Relaxed structures from a DFT study of one Cr atom on free-standing monolayer 1H-MoTe2 with two Te vacancies, one in each face and as close as they can be

They can include metastable forms and reference structures, such as a clean host or a free molecule. Learned potentials proposed many of the starting structures, and made any amorphous part.

A slab (CrMo21Te40), relaxed in r2SCAN+rVV10:
62
Lattice="15.928 3.0653 0 -10.6187 12.2614 0 0 0 18" pbc="T T F"
Te -1.705 2.912 7.046
Te 1.712 2.901 7.049
Te 5.304 3.054 7.022
Te 8.867 3.072 7.033
Te 12.469 3.067 7.016
Te -3.528 6.082 7.043
Te 0.01 6.095 7.026
Te 3.523 6.088 7.045
Te 7.068 6.142 7.033
Te 10.617 6.136 7.026
Te -5.319 9.187 7.023
Te -1.766 9.181 7.034
Te 1.798 9.224 7.043
Te 5.298 9.229 7.032
Te 8.812 9.244 7.042
Te -7.156 12.25 7.012
Te -3.556 12.259 7.033
Te 0.009 12.266 7.022
Te 3.623 12.42 7.044
Te 6.979 12.424 7.05
Mo 1.548 0.749 8.788
Mo 5.27 1.025 8.818
Mo 14.387 3.825 8.787
Mo 0.005 4.039 8.821
Mo 3.525 4.008 8.823
Mo 7.078 4.086 8.823
Mo 10.654 4.1 8.818
Mo -5.306 7.15 8.824
Mo -1.755 7.122 8.822
Mo 1.765 7.147 8.824
Mo 12.404 7.076 8.822
Mo 5.294 7.162 8.827
Mo 8.839 7.172 8.825
Mo -7.089 10.236 8.818
Mo -3.552 10.208 8.821
Mo 0.006 10.229 8.822
Mo 3.576 10.296 8.824
Mo 7.027 10.298 8.824
Mo -1.766 13.282 8.82
Mo 1.779 13.309 8.818
Mo 5.297 13.744 8.823
Te -1.699 2.876 10.57
Te 1.702 2.865 10.568
Te 5.307 3.051 10.62
Te 8.873 3.071 10.609
Te 12.497 3.072 10.594
Te -3.526 6.081 10.604
Te 0.008 6.095 10.618
Te 3.521 6.086 10.604
Te 7.07 6.14 10.616
Te 10.614 6.133 10.617
Te -5.32 9.192 10.618
Te -1.766 9.182 10.608
Te 1.796 9.226 10.605
Te 5.298 9.228 10.619
Te 8.813 9.243 10.606
Te -7.184 12.256 10.599
Te -3.56 12.26 10.606
Te 0.009 12.268 10.617
Te 3.627 12.433 10.589
Te 6.977 12.438 10.583
Cr 0 0.203 10.988

A slab (CrMo21Te40), relaxed in r2SCAN+rVV10:
62
Lattice="15.928 3.0653 0 -10.6187 12.2614 0 0 0 18" pbc="T T F"
Te 12.183 3.04 6.845
Te 7.248 12.242 6.881
Te -5.204 9.166 7.039
Te -7.124 12.208 7.024
Te -0.096 12.235 6.989
Te 3.677 12.551 7.034
Te 5.17 3.068 7.147
Te 8.742 3.098 7.073
Te 7.014 6.146 7.114
Te 10.645 6.201 7.113
Te -1.726 9.168 7.131
Te 1.8 9.25 7.108
Te 5.291 9.235 7.058
Te 8.867 9.187 7.083
Te -3.59 12.285 7.093
Te -3.463 6.085 7.153
Te -0.006 6.067 7.192
Te 3.448 6.057 7.192
Te 1.548 2.782 7.397
Te -1.724 2.686 7.686
Mo 14.419 2.785 8.404
Mo 1.598 13.342 8.745
Mo 5.843 13.478 8.723
Mo 10.543 4.149 8.832
Mo -6.983 10.164 8.831
Mo 7.081 10.267 8.827
Mo 3.599 10.38 8.818
Mo 1.687 0.368 8.924
Mo 5.238 1.01 8.901
Mo 7.003 4.096 8.909
Mo -5.279 7.166 8.877
Mo 5.259 7.2 8.9
Mo 8.825 7.151 8.893
Mo -3.518 10.232 8.877
Mo 0.027 10.299 8.883
Mo -1.777 13.299 8.858
Mo 3.433 3.989 8.995
Mo -1.742 7.157 8.978
Mo 1.734 7.214 8.951
Mo 12.315 7.221 9.053
Mo -0.047 4.243 9.181
Cr -0.635 1.567 9.912
Te 12.598 3.249 10.409
Te 3.736 12.685 10.375
Te 8.821 9.233 10.644
Te 5.292 9.316 10.635
Te 5.256 3.032 10.729
Te 8.837 3.08 10.664
Te 3.498 6.129 10.715
Te 10.538 6.128 10.738
Te 7.014 6.163 10.687
Te -5.255 9.197 10.674
Te -1.732 9.276 10.693
Te 1.856 9.365 10.659
Te -7.084 12.135 10.746
Te -3.548 12.287 10.665
Te 0.019 12.346 10.684
Te 7.166 12.306 10.692
Te 1.644 2.75 10.813
Te -3.586 6.252 10.775
Te 0.04 6.318 10.88
Te -1.89 3.468 11.155

A slab (CrMo21Te40), relaxed in r2SCAN+rVV10:
62
Lattice="15.928 3.0653 0 -10.6187 12.2614 0 0 0 18" pbc="T T F"
Te 0.03 6.253 7.132
Te -7.087 12.152 7.119
Te -0.054 12.275 7.146
Te 7.204 12.267 7.107
Te 5.205 3.046 7.208
Te 8.766 3.075 7.189
Te 12.309 3.106 7.201
Te 3.476 6.111 7.23
Te -3.5 6.154 7.166
Te 7.017 6.153 7.219
Te 10.592 6.153 7.192
Te -5.229 9.162 7.184
Te -1.74 9.225 7.216
Te 8.861 9.206 7.22
Te 1.842 9.338 7.226
Te 5.294 9.285 7.218
Te -3.574 12.282 7.216
Te 1.586 2.793 7.315
Te -1.793 3.06 7.263
Te 3.72 12.653 7.296
Mo 1.737 0.373 9
Cr -0.363 1.756 9
Mo 14.331 2.836 9
Mo 3.44 4.014 9
Mo 6.999 4.081 9
Mo 10.488 4.133 9
Mo -3.618 4.177 9
Mo -0.03 4.348 9
Mo -5.246 7.145 9
Mo -1.742 7.159 9
Mo 1.748 7.245 9
Mo 5.253 7.203 9
Mo 8.831 7.154 9
Mo -6.978 10.147 9
Mo -3.528 10.228 9
Mo 0.017 10.292 9
Mo 7.096 10.266 9
Mo 3.606 10.427 9
Mo -5.389 13.264 9
Mo -1.782 13.298 9
Mo 1.586 13.294 9
Mo 5.828 13.487 9
Te 1.586 2.793 10.684
Te -1.792 3.06 10.737
Te 3.72 12.653 10.704
Te 5.205 3.046 10.792
Te 8.766 3.075 10.811
Te 12.309 3.105 10.8
Te 3.476 6.11 10.77
Te -3.5 6.153 10.835
Te 7.017 6.153 10.781
Te 10.592 6.153 10.809
Te -5.229 9.162 10.816
Te -1.74 9.225 10.784
Te 8.861 9.206 10.78
Te 1.842 9.338 10.774
Te 5.294 9.285 10.781
Te -3.575 12.282 10.784
Te 0.03 6.253 10.868
Te -7.087 12.153 10.881
Te -0.054 12.275 10.854
Te 7.204 12.267 10.893

A slab (CrMo21Te40), relaxed in r2SCAN+rVV10:
62
Lattice="15.928 3.0653 0 -10.6187 12.2614 0 0 0 18" pbc="T T F"
Te 3.42 12.134 6.844
Te -1.693 3.235 6.906
Te 12.705 3.048 7.042
Te -0.109 12.227 7.001
Te 1.702 3.05 7.053
Te 8.894 3.019 7.106
Te 3.558 6.086 7.126
Te 7.107 6.05 7.113
Te 10.688 6.09 7.052
Te -3.558 6.177 7.124
Te 0.022 6.227 7.069
Te -1.82 9.228 7.123
Te 1.767 9.184 7.057
Te 5.399 9.16 7.122
Te 5.252 2.962 7.156
Te -5.41 9.212 7.193
Te 8.867 9.194 7.167
Te -3.68 12.252 7.195
Te -7.465 12.205 7.416
Te 6.772 12.462 7.693
Mo 4.316 14.18 8.421
Mo 14.58 4.456 8.742
Mo 10.773 4.048 8.815
Mo -3.485 4.069 8.848
Mo 3.579 10.161 8.831
Mo 1.724 13.126 8.751
Mo 3.495 4.032 8.919
Mo 7.086 4.012 8.909
Mo 0.01 4.201 8.862
Mo 5.345 7.11 8.909
Mo 8.915 7.062 8.89
Mo -1.747 7.176 8.898
Mo 1.789 7.19 8.889
Mo 0.019 10.254 8.867
Mo -1.759 13.238 8.902
Mo 1.151 1.274 8.952
Mo -5.299 7.151 8.978
Mo 7.129 10.083 9.049
Mo -3.578 10.194 8.963
Mo -5.469 13.251 9
Mo -6.986 10.085 9.19
Cr 6.356 13.968 9.917
Te 12.828 3.036 10.384
Te 3.802 12.38 10.429
Te 8.979 3.045 10.642
Te 10.741 6.025 10.645
Te 5.278 3.042 10.732
Te -1.678 3.119 10.719
Te -3.482 6.084 10.691
Te 3.541 6.103 10.684
Te 7.125 6.056 10.689
Te 0.029 6.204 10.699
Te 5.281 9.127 10.734
Te -1.722 9.22 10.694
Te 1.803 9.252 10.671
Te -3.585 12.268 10.722
Te 0.053 12.272 10.693
Te 1.667 3.124 10.772
Te 8.947 9.024 10.766
Te -7.431 12.304 10.827
Te -5.167 9.119 10.894
Te 7.366 11.916 11.156

A slab (CrMo21Te40), relaxed in r2SCAN+rVV10:
62
Lattice="15.928 3.0653 0 -10.6187 12.2614 0 0 0 18" pbc="T T F"
Te 1.695 3.118 7.125
Te -1.679 3.154 7.104
Te -5.24 9.14 7.128
Te -0.062 12.247 7.146
Te 5.275 3.015 7.215
Te 8.94 3.037 7.235
Te -3.511 6.115 7.219
Te 3.554 6.107 7.223
Te 7.124 6.073 7.214
Te 10.713 6.054 7.214
Te 0.018 6.212 7.182
Te 8.912 9.13 7.181
Te -1.763 9.218 7.208
Te 1.765 9.206 7.189
Te 5.337 9.156 7.198
Te 3.522 12.205 7.173
Te -3.635 12.253 7.226
Te 12.783 3.038 7.301
Te -7.425 12.236 7.319
Te 7.061 12.216 7.273
Mo 1.204 1.316 9.002
Mo 3.5 4.045 9.001
Mo 7.094 4.03 9.001
Mo 10.795 4.029 9
Mo -3.47 4.053 9
Mo 0.009 4.206 9.001
Mo 14.601 4.421 8.999
Mo -5.293 7.145 9.002
Mo 5.35 7.122 9.001
Mo 8.918 7.095 9.001
Mo -1.744 7.176 9.001
Mo 1.777 7.186 9.001
Mo -6.894 10.05 9.004
Mo 3.548 10.135 9
Mo 7.149 10.074 9.003
Mo -3.56 10.189 9.001
Mo 0.01 10.252 9
Cr -9.298 11.051 9.008
Mo 1.666 13.132 8.998
Mo -1.786 13.235 9
Mo -5.445 13.255 9.002
Mo 4.283 14.051 8.996
Te 12.786 3.036 10.696
Te -7.423 12.238 10.689
Te 7.067 12.213 10.74
Te 5.275 3.016 10.788
Te 8.942 3.037 10.766
Te -3.51 6.114 10.783
Te 3.554 6.108 10.779
Te 7.124 6.073 10.788
Te 10.714 6.053 10.787
Te 0.018 6.213 10.819
Te 8.913 9.128 10.823
Te -1.762 9.218 10.793
Te 1.765 9.208 10.812
Te 5.335 9.156 10.804
Te 3.526 12.207 10.821
Te -3.633 12.253 10.776
Te 1.694 3.12 10.878
Te -1.679 3.153 10.896
Te -5.237 9.14 10.877
Te -0.06 12.248 10.854

A slab (CrMo21Te40, net moment 4 μB), relaxed in r2SCAN+rVV10:
62
Lattice="15.928 3.0653 0 -10.6187 12.2614 0 0 0 18" pbc="T T F"
Te 1.817 3.303 7.063
Te -5.363 9.149 7.134
Te 3.361 12.055 7.063
Te -0.145 12.191 7.135
Te -1.554 3.006 7.155
Te 8.998 3.031 7.248
Te 5.345 3.08 7.203
Te -3.532 6.043 7.236
Te 10.769 5.999 7.22
Te 7.157 6.112 7.226
Te -0.013 6.209 7.174
Te 3.595 6.192 7.203
Te -1.871 9.18 7.205
Te 1.696 9.178 7.225
Te 5.322 9.203 7.176
Te 8.839 9.189 7.234
Te -3.663 12.252 7.224
Te -7.357 12.314 7.297
Te 6.807 12.43 7.314
Te 12.957 2.905 7.364
Mo 5.21 1.065 9
Mo -0.941 1.183 9
Mo 1.543 1.572 9
Mo -3.403 3.949 9
Mo 10.905 3.962 9
Mo 7.148 4.057 9
Mo 0.07 4.219 9
Mo 3.615 4.167 9
Mo -1.779 7.149 9
Mo 1.766 7.149 9
Mo 8.96 7.094 9
Mo -5.312 7.154 9
Mo 5.357 7.199 9
Mo -7.038 10.098 9
Mo -3.66 10.182 9
Mo -0.111 10.218 9
Mo 3.529 10.176 9
Mo 6.992 10.218 9
Cr -9.334 11.441 8.999
Mo 1.623 12.984 9
Mo -1.808 13.216 9
Mo 4.264 13.601 9
Te 12.957 2.905 10.635
Te -7.357 12.314 10.703
Te 6.807 12.43 10.685
Te -1.554 3.006 10.845
Te 8.998 3.031 10.752
Te 5.345 3.08 10.797
Te -3.532 6.043 10.764
Te 10.769 5.999 10.78
Te 7.157 6.112 10.774
Te -0.013 6.209 10.826
Te 3.595 6.192 10.797
Te -1.871 9.18 10.796
Te 1.696 9.178 10.775
Te 5.322 9.204 10.824
Te 8.839 9.189 10.766
Te -3.663 12.252 10.776
Te 1.817 3.303 10.937
Te -5.363 9.149 10.866
Te 3.362 12.055 10.937
Te -0.145 12.191 10.865

A slab (CrMo21Te40), relaxed in r2SCAN+rVV10:
62
Lattice="15.928 3.0653 0 -10.6187 12.2614 0 0 0 18" pbc="T T F"
Te -1.677 2.918 7.046
Te 1.727 3 7.017
Te 5.313 3.07 7.026
Te 8.906 3.079 7.044
Te -3.532 6.096 7.045
Te -0.004 6.126 7.023
Te 3.533 6.117 7.033
Te 7.092 6.14 7.035
Te 10.65 6.129 7.034
Te -5.347 9.21 7.026
Te -1.788 9.205 7.036
Te 1.773 9.217 7.034
Te 5.3 9.212 7.022
Te 8.817 9.238 7.046
Te -7.246 12.288 7.045
Te -3.589 12.281 7.043
Te -0.006 12.279 7.024
Te 3.564 12.341 7.012
Te 6.962 12.4 7.049
Te 12.576 3.076 7.051
Mo 1.427 0.959 8.786
Mo 5.233 1.051 8.822
Mo 14.559 3.872 8.825
Mo 0.014 4.072 8.819
Mo 3.53 4.056 8.818
Mo 7.098 4.092 8.826
Mo 10.711 4.098 8.826
Mo -1.765 7.147 8.823
Mo 12.435 7.087 8.827
Mo -5.315 7.165 8.825
Mo 1.763 7.155 8.821
Mo 5.306 7.16 8.824
Mo 8.862 7.167 8.829
Mo -7.126 10.243 8.82
Mo -3.576 10.226 8.823
Mo -0.005 10.239 8.822
Mo 3.558 10.256 8.818
Mo 7.015 10.276 8.823
Mo -1.776 13.287 8.825
Mo 1.787 13.289 8.819
Mo 5.181 13.62 8.787
Te -1.667 2.909 10.591
Te 1.718 2.973 10.593
Te 5.31 3.073 10.617
Te 8.904 3.078 10.608
Te 12.588 3.07 10.586
Te -3.53 6.098 10.606
Te -0.002 6.125 10.619
Te 3.529 6.112 10.609
Te 7.088 6.14 10.617
Te 10.649 6.13 10.621
Te -5.348 9.213 10.618
Te -1.786 9.205 10.61
Te 1.776 9.22 10.607
Te 5.295 9.211 10.62
Te 8.815 9.241 10.605
Te -7.281 12.3 10.569
Te -3.592 12.28 10.605
Te -0.002 12.278 10.619
Te 3.585 12.36 10.598
Te 6.936 12.427 10.567
Cr -10.437 12.164 10.988

A slab (CrMo21Te40), relaxed in r2SCAN+rVV10:
62
Lattice="15.928 3.0653 0 -10.6187 12.2614 0 0 0 18" pbc="T T F"
Te 12.152 3.039 6.88
Te 7.22 12.29 6.93
Te -7.101 12.214 7.033
Te -0.104 12.226 6.994
Te 5.196 3.079 7.145
Te 8.737 3.095 7.078
Te 7.026 6.16 7.128
Te 10.644 6.196 7.131
Te -5.216 9.165 7.068
Te -1.733 9.162 7.142
Te 8.863 9.209 7.11
Te 1.806 9.259 7.121
Te 5.298 9.256 7.083
Te -3.581 12.279 7.102
Te 3.674 12.551 7.057
Te -3.464 6.073 7.166
Te 0.003 6.081 7.186
Te 3.47 6.081 7.192
Te 1.591 2.838 7.345
Te -1.702 2.671 7.662
Mo 14.352 2.805 8.484
Mo 3.595 10.39 8.842
Mo 1.564 13.327 8.771
Mo 5.796 13.54 8.765
Mo 1.726 0.502 8.918
Mo 5.254 1.019 8.905
Mo 7.012 4.102 8.921
Mo 10.509 4.145 8.855
Mo -5.271 7.163 8.902
Mo 5.271 7.212 8.915
Mo 8.827 7.164 8.911
Mo -6.987 10.186 8.859
Mo -3.519 10.23 8.893
Mo 0.019 10.29 8.893
Mo 7.079 10.302 8.857
Mo -1.783 13.301 8.872
Mo 3.458 4.007 8.986
Mo -1.738 7.145 8.983
Mo 1.742 7.215 8.954
Mo 12.336 7.196 9.058
Mo -0.04 4.231 9.153
Cr -0.602 1.448 9.871
Te 3.701 12.685 10.418
Te 12.515 3.215 10.474
Te 5.263 3.043 10.735
Te 8.821 3.073 10.69
Te 3.508 6.135 10.719
Te 10.544 6.132 10.749
Te 7.024 6.171 10.704
Te -5.256 9.2 10.695
Te 8.821 9.245 10.666
Te -1.735 9.259 10.704
Te 5.293 9.328 10.657
Te 1.849 9.357 10.671
Te -7.072 12.173 10.745
Te -3.548 12.286 10.678
Te -0.006 12.327 10.704
Te 7.148 12.341 10.709
Te 1.652 2.78 10.785
Te -3.567 6.224 10.786
Te 0.046 6.294 10.871
Te -1.844 3.397 11.12

A slab (CrMo21Te40, net moment 2 μB), relaxed in r2SCAN+rVV10:
62
Lattice="15.928 3.0653 0 -10.6187 12.2614 0 0 0 18" pbc="T T F"
Te -1.712 2.901 7.045
Te 1.704 2.889 7.049
Te 5.297 3.042 7.023
Te 8.86 3.06 7.034
Te 12.462 3.055 7.017
Te -3.535 6.071 7.044
Te 0.003 6.085 7.027
Te 3.516 6.076 7.047
Te 7.061 6.13 7.036
Te 10.61 6.125 7.027
Te -5.325 9.176 7.025
Te -1.772 9.169 7.037
Te 1.792 9.213 7.045
Te 5.292 9.217 7.035
Te 8.805 9.232 7.044
Te -7.163 12.237 7.013
Te -3.562 12.247 7.035
Te 0.002 12.254 7.024
Te 3.617 12.409 7.046
Te 6.972 12.412 7.052
Mo 1.539 0.737 8.787
Mo 5.264 1.012 8.818
Mo 14.381 3.815 8.786
Mo -0.002 4.029 8.82
Mo 3.518 3.996 8.823
Mo 7.071 4.074 8.825
Mo 10.647 4.088 8.819
Mo -5.313 7.138 8.826
Mo -1.762 7.11 8.824
Mo 1.758 7.135 8.826
Mo 5.287 7.15 8.829
Mo 12.398 7.065 8.823
Mo 8.832 7.16 8.827
Mo -7.096 10.223 8.82
Mo -3.559 10.197 8.823
Mo -0.001 10.218 8.824
Mo 3.57 10.284 8.827
Mo 7.02 10.285 8.827
Mo -1.772 13.27 8.822
Mo 1.773 13.297 8.82
Mo 5.292 13.732 8.825
Te -1.705 2.865 10.57
Te 1.694 2.853 10.568
Te 5.3 3.039 10.621
Te 8.866 3.059 10.61
Te 12.491 3.061 10.594
Te -3.533 6.069 10.606
Te 0.002 6.083 10.619
Te 3.514 6.073 10.606
Te 7.063 6.128 10.618
Te 10.608 6.121 10.618
Te -5.327 9.18 10.62
Te -1.773 9.171 10.61
Te 1.79 9.215 10.607
Te 5.291 9.216 10.622
Te 8.807 9.231 10.608
Te -7.191 12.245 10.598
Te -3.567 12.248 10.608
Te 0.003 12.257 10.619
Te 3.62 12.422 10.592
Te 6.971 12.425 10.586
Cr -0.01 0.205 10.987

A slab (CrMo21Te40, net moment 2 μB), relaxed in r2SCAN+rVV10:
62
Lattice="15.928 3.0653 0 -10.6187 12.2614 0 0 0 18" pbc="T T F"
Te -1.723 2.985 7.013
Te 5.282 3.021 7.035
Te 8.891 3.053 7.047
Te -3.533 6.098 7.034
Te 0.008 6.108 7.025
Te 3.513 6.056 7.044
Te 7.072 6.095 7.035
Te 10.628 6.111 7.024
Te -5.323 9.183 7.023
Te -1.764 9.188 7.037
Te 1.801 9.209 7.044
Te 5.301 9.17 7.026
Te 8.831 9.189 7.034
Te -7.267 12.237 7.048
Te -3.585 12.253 7.045
Te 0.02 12.267 7.027
Te 7.034 12.31 7.017
Te 3.632 12.37 7.044
Te 1.676 2.882 7.05
Te 12.561 3.078 7.05
Mo 1.364 0.774 8.825
Mo -0.014 4.05 8.82
Mo 3.492 3.984 8.827
Mo 7.075 4.05 8.829
Mo 14.509 4.014 8.79
Mo 10.693 4.093 8.823
Mo -5.314 7.138 8.822
Mo -1.76 7.127 8.823
Mo 1.766 7.137 8.826
Mo 5.294 7.114 8.827
Mo 8.847 7.132 8.825
Mo 12.404 7.098 8.819
Mo -7.111 10.194 8.819
Mo -3.558 10.198 8.824
Mo 0.015 10.226 8.824
Mo 3.593 10.248 8.823
Mo 7.046 10.222 8.818
Mo -5.401 13.257 8.827
Mo -1.768 13.262 8.826
Mo 1.803 13.29 8.82
Mo 5.411 13.59 8.784
Te 1.664 2.874 10.589
Te -1.716 2.958 10.601
Te 5.283 3.021 10.622
Te 8.895 3.052 10.606
Te 12.595 3.086 10.568
Te -3.532 6.094 10.608
Te 0.004 6.104 10.62
Te 3.513 6.058 10.609
Te 7.073 6.098 10.618
Te 10.63 6.115 10.621
Te -5.325 9.182 10.619
Te -1.765 9.187 10.61
Te 1.801 9.213 10.606
Te 5.306 9.171 10.618
Te 8.828 9.195 10.609
Te -7.28 12.233 10.589
Te -3.585 12.25 10.607
Te 0.022 12.267 10.619
Te 7.012 12.333 10.592
Te 3.662 12.396 10.569
Cr 5.124 15.19 10.988

A slab (CrMo21Te40), relaxed in r2SCAN+rVV10:
62
Lattice="15.928 3.0653 0 -10.6187 12.2614 0 0 0 18" pbc="T T F"
Te 1.817 3.297 7.063
Te -5.363 9.143 7.134
Te 3.361 12.051 7.063
Te -0.145 12.186 7.136
Te -1.554 2.999 7.155
Te 8.997 3.026 7.248
Te 5.344 3.075 7.203
Te -3.532 6.038 7.236
Te 10.768 5.994 7.22
Te 7.156 6.107 7.226
Te -0.013 6.204 7.175
Te 3.595 6.187 7.203
Te -1.871 9.175 7.205
Te 1.696 9.173 7.225
Te 5.321 9.199 7.176
Te 8.839 9.183 7.234
Te -3.663 12.247 7.224
Te -7.358 12.31 7.297
Te 6.806 12.425 7.315
Te 12.954 2.901 7.365
Mo 5.209 1.061 9
Mo -0.944 1.175 9
Mo 1.54 1.567 9
Mo -3.404 3.943 9
Mo 10.902 3.958 9.001
Mo 7.146 4.052 9
Mo 0.069 4.214 9
Mo 3.614 4.161 9
Mo -5.312 7.148 9
Mo -1.78 7.144 9
Mo 1.765 7.144 9
Mo 8.96 7.089 9
Mo 5.357 7.194 9
Mo -7.037 10.093 9
Mo -3.66 10.177 9
Mo -0.11 10.213 9
Mo 3.528 10.171 9
Mo 6.991 10.213 9
Cr -9.332 11.436 9
Mo 1.622 12.979 9.001
Mo -1.809 13.212 9.001
Mo 4.263 13.598 9
Te 12.953 2.901 10.637
Te -7.358 12.31 10.702
Te 6.807 12.425 10.685
Te -1.554 2.999 10.845
Te 8.996 3.026 10.753
Te 5.344 3.075 10.797
Te -3.532 6.038 10.764
Te 10.768 5.994 10.781
Te 7.156 6.107 10.774
Te -0.013 6.204 10.826
Te 3.595 6.186 10.797
Te -1.871 9.175 10.796
Te 1.696 9.173 10.775
Te 5.321 9.199 10.824
Te 8.839 9.183 10.766
Te -3.663 12.247 10.776
Te 1.817 3.297 10.937
Te -5.363 9.144 10.866
Te 3.362 12.051 10.937
Te -0.146 12.186 10.866
